Relaxed surfaces of Hf5B8Ga2 (P-6m2)

Miller indices refer to the conventional cell with roughly a = 3.1 Å, c = 20.8 Å. A slab's termination, or an adsorbate's site, needn't be the most stable one. Unless it was free, the lattice is the bulk crystal's, which may come from another functional.

A (11-22) slab (56 B, 14 Ga and 35 Hf atoms), relaxed in r2SCAN with the first 41 atoms held:
105
Lattice="5.4375 0 0 0 21.0592 0 0 0 27.0516" pbc="T T F"
Hf 2.719 6.13 11.452
Hf 0 16.678 11.454
B 1.813 18.403 11.714
B 3.625 18.401 11.714
Ga 4.531 8.381 11.791
Hf 0 20.123 11.974
B 1.813 0.785 12.233
B 3.625 0.787 12.233
Ga 4.531 10.806 12.156
Hf 0 2.509 12.493
Hf 2.719 13.057 12.496
B 0.906 14.716 12.746
B 4.531 14.73 12.748
B 1.813 4.224 12.752
B 3.625 4.237 12.753
Hf 0 5.896 13.004
Hf 2.719 16.444 13.006
Ga 1.813 8.147 13.343
B 0.906 18.167 13.266
B 4.531 18.169 13.266
Hf 2.719 19.889 13.526
Ga 1.813 10.572 13.709
B 0.906 0.553 13.786
B 4.531 0.551 13.785
Hf 2.719 2.275 14.045
Hf 0 12.823 14.048
B 0.906 4.003 14.306
B 4.531 3.99 14.304
B 1.813 14.496 14.3
B 3.625 14.482 14.298
Hf 2.719 5.662 14.556
Hf 0 16.21 14.559
B 1.813 17.935 14.819
B 3.625 17.933 14.818
Ga 4.531 7.913 14.895
Hf 0 19.655 15.078
B 1.813 0.317 15.337
B 3.625 0.319 15.338
Ga 4.531 10.338 15.261
Hf 0 2.041 15.597
Hf 2.719 12.589 15.6
Hf 5.433 14.104 7.747
B 1.823 15.485 8.108
B 3.587 15.473 8.106
Hf 5.436 17.251 8.31
Ga 0.997 11.536 8.386
B 1.851 18.89 8.664
B 3.583 18.885 8.663
Hf 0.001 20.617 8.812
B 1.857 1.251 9.186
B 3.584 1.255 9.187
Hf 0.011 2.948 9.336
Ga 4.143 11.212 9.28
Hf 2.681 13.613 9.349
B 0.889 15.276 9.631
B 4.523 15.274 9.628
B 1.847 4.685 9.687
B 3.608 4.694 9.679
Hf 0.033 6.151 9.776
Hf 2.716 16.952 9.862
B 0.897 18.674 10.148
B 4.539 18.673 10.147
Hf 2.718 20.37 10.393
Ga 1.704 8.548 10.511
B 0.899 1.01 10.66
B 4.541 1.01 10.658
Ga 1.853 11.005 10.821
Hf 2.723 2.751 10.903
Hf 0.001 13.335 10.902
B 0.908 4.443 11.196
B 4.538 4.43 11.183
B 1.807 14.978 11.184
B 3.622 14.971 11.183
B 1.807 3.741 15.868
B 3.622 3.748 15.869
B 0.908 14.276 15.856
B 4.538 14.289 15.868
Hf 0.001 5.384 16.15
Hf 2.723 15.969 16.148
Ga 1.853 7.714 16.231
B 0.899 17.709 16.391
B 4.541 17.71 16.394
Ga 1.704 10.171 16.541
Hf 2.718 19.408 16.658
B 0.897 0.045 16.903
B 4.539 0.046 16.904
Hf 2.716 1.767 17.19
Hf 0.033 12.568 17.275
B 0.889 3.443 17.42
B 4.523 3.445 17.424
B 1.847 14.034 17.364
B 3.608 14.025 17.373
Hf 2.681 5.106 17.702
Hf 0.011 15.772 17.716
Ga 4.143 7.507 17.771
B 1.857 17.468 17.866
B 3.584 17.464 17.865
Hf 0.001 19.161 18.239
B 1.851 20.889 18.388
B 3.583 20.893 18.389
Hf 5.436 1.468 18.742
Ga 0.997 7.184 18.665
B 1.823 3.234 18.943
B 3.587 3.246 18.946
Hf 5.433 4.615 19.305
